Relaxed crystal structures

Sr2FeSnO6 (I4/m), relaxed in r2SCAN+U:
{"group": "I4/m", "cell": {"a": 5.494, "c": 8.233}, "sites": [["Sr", "4d", 0, 0.5, 0.25], ["Fe", "2a", 0, 0, 0], ["Sn", "2b", 0, 0, 0.5], ["O", "4e", 0, 0, 0.2555], ["O", "8h", 0.2801, 0.1953, 0]]}

La2MgFeO6 (P21/c), relaxed in r2SCAN+U:
{"group": "P2_1/n", "cell": {"a": 5.472, "b": 5.44, "c": 8.065, "beta": 91.28}, "sites": [["La", "4e", 0.4965, 0.0257, 0.2517], ["Fe", "2a", 0, 0, 0], ["Mg", "2d", 0, 0, 0.5], ["O", "4e", 0.5742, 0.4885, 0.247], ["O", "4e", 0.2085, 0.2682, 0.0386], ["O", "4e", 0.236, 0.2887, 0.4605]]}

Sr2FeSnO6 (P21/c), relaxed in r2SCAN+U:
{"group": "P2_1/n", "cell": {"a": 5.649, "b": 5.605, "c": 7.846, "beta": 89.82}, "sites": [["Sr", "4e", 0.4982, 0.0046, 0.2503], ["Fe", "2a", 0, 0, 0], ["Sn", "2d", 0, 0, 0.5], ["O", "4e", 0.5489, 0.4984, 0.2591], ["O", "4e", 0.2377, 0.2524, 0.0252], ["O", "4e", 0.2479, 0.261, 0.4747]]}

La2ZnFeO6 (P21/c), relaxed in r2SCAN+U:
{"group": "P2_1/n", "cell": {"a": 5.537, "b": 5.522, "c": 7.905, "beta": 90.94}, "sites": [["La", "4e", 0.4952, 0.0305, 0.251], ["Fe", "2a", 0, 0, 0], ["Zn", "2d", 0, 0, 0.5], ["O", "4e", 0.5745, 0.4869, 0.2497], ["O", "4e", 0.2084, 0.2724, 0.0398], ["O", "4e", 0.2319, 0.29, 0.4602]]}

Y2ZnFeO6 (P21/c), relaxed in r2SCAN+U:
{"group": "P2_1/n", "cell": {"a": 5.233, "b": 5.733, "c": 7.49, "beta": 89.11}, "sites": [["Y", "4e", 0.4771, 0.0817, 0.2496], ["Fe", "2a", 0, 0, 0], ["Zn", "2d", 0, 0, 0.5], ["O", "4e", 0.6133, 0.4628, 0.2622], ["O", "4e", 0.1909, 0.311, 0.0617], ["O", "4e", 0.2051, 0.3254, 0.449]]}
